Relaxed structures: P-31m PbSb2O6(11-20) on Fm-3m CaF2(110)

2 cells of PbSb2O6(11-20) on 5 of CaF2(110), with [0001] along [001]; the film is strained by +4.2% and +1.4% in the plane and −2.4% along its normal. The learned potential PET-MAD placed the film on the substrate, for up to three pairs of terminations. DFT then relaxed up to 6 Å on each side of the interface, with the rest of the substrate held and the rest of the film rigid, and the same atoms of each slab alone.

The strained slab of P-31m PbSb2O6(11-20) alone (84 O, 14 Pb and 28 Sb atoms), relaxed in r2SCAN+rVV10:
126
Lattice="0 5.4269 0 -19.1868 0 0 0 0 32" pbc="T T F"
O -16.579 0.219 7.156
O -10.806 0.22 7.156
O -6.985 0.218 7.156
O -1.212 0.22 7.155
O -13.693 0.743 7.899
O -4.099 0.742 7.899
Pb -18.489 1.317 7.943
Pb -8.894 1.317 7.943
Sb -15.245 4.984 8.287
Sb -12.14 4.984 8.287
Sb -5.651 4.983 8.287
Sb -2.546 4.984 8.287
O -13.693 3.71 8.464
O -4.098 3.709 8.464
O -16.46 3.607 9.139
O -10.926 3.608 9.138
O -6.866 3.607 9.139
O -1.332 3.607 9.139
O -15.557 0.43 10.01
O -11.829 0.431 10.009
O -5.963 0.43 10.009
O -2.236 0.432 10.009
O -18.49 0.215 10.063
O -8.896 0.215 10.064
Pb -13.695 1.976 10.742
Pb -4.101 1.975 10.742
Sb -16.91 4.569 10.798
Sb -10.476 4.57 10.798
Sb -7.316 4.569 10.799
Sb -0.884 4.57 10.798
O -18.491 3.469 11.369
O -8.897 3.469 11.369
O -15.517 3.489 11.773
O -11.869 3.488 11.772
O -5.923 3.488 11.773
O -2.276 3.487 11.773
O -16.723 0.215 12.462
O -10.666 0.216 12.463
O -7.129 0.215 12.463
O -1.072 0.216 12.463
O -13.696 0.273 12.78
O -4.103 0.273 12.78
Pb -18.492 1.88 13.404
Pb -8.899 1.88 13.404
Sb -15.262 4.593 13.399
Sb -12.125 4.593 13.398
Sb -5.669 4.593 13.399
Sb -2.531 4.593 13.398
O -13.693 3.491 14.024
O -4.1 3.491 14.024
O -16.657 3.486 14.363
O -10.726 3.49 14.363
O -7.064 3.486 14.363
O -1.133 3.49 14.363
O -15.529 0.272 15.025
O -11.864 0.267 15.028
O -5.936 0.272 15.025
O -2.271 0.267 15.028
O -18.493 0.273 15.373
O -8.899 0.273 15.373
Pb -13.695 1.88 15.996
Pb -4.102 1.88 15.996
Sb -16.922 4.593 15.991
Sb -10.466 4.593 15.992
Sb -7.328 4.593 15.991
Sb -0.872 4.593 15.992
O -18.49 3.491 16.617
O -8.896 3.491 16.617
O -15.523 3.49 16.956
O -11.86 3.486 16.956
O -5.929 3.49 16.956
O -2.267 3.486 16.956
O -16.661 0.267 17.62
O -10.732 0.272 17.618
O -7.068 0.267 17.62
O -1.139 0.272 17.618
O -13.696 0.273 17.965
O -4.103 0.273 17.965
Pb -18.492 1.88 18.589
Pb -8.899 1.88 18.589
Sb -15.262 4.593 18.585
Sb -12.125 4.593 18.584
Sb -5.669 4.593 18.585
Sb -2.531 4.593 18.584
O -13.693 3.491 19.21
O -4.1 3.491 19.21
O -16.657 3.486 19.548
O -10.726 3.49 19.549
O -7.064 3.486 19.548
O -1.133 3.49 19.549
O -15.535 0.268 20.211
O -11.856 0.265 20.212
O -5.942 0.268 20.211
O -2.263 0.265 20.212
O -18.49 0.236 20.594
O -8.896 0.236 20.594
Pb -13.696 1.792 21.237
Pb -4.103 1.792 21.237
Sb -16.901 4.588 21.201
Sb -10.486 4.589 21.202
Sb -7.308 4.588 21.201
Sb -0.892 4.589 21.202
O -18.491 3.51 21.931
O -8.898 3.51 21.931
O -15.544 3.324 22.024
O -11.846 3.327 22.021
O -5.951 3.324 22.024
O -2.253 3.327 22.021
O -16.477 0.154 22.854
O -10.912 0.158 22.853
O -6.884 0.154 22.854
O -1.319 0.158 22.853
O -13.695 0.07 23.526
O -4.101 0.07 23.526
Sb -15.25 4.224 23.74
Sb -12.138 4.225 23.738
Sb -5.656 4.224 23.74
Sb -2.545 4.225 23.738
Pb -18.488 2.439 24.084
Pb -8.895 2.439 24.084
O -13.694 3.062 24.2
O -4.1 3.062 24.2
O -16.589 3.572 24.88
O -10.799 3.565 24.873
O -6.995 3.572 24.88
O -1.205 3.565 24.873
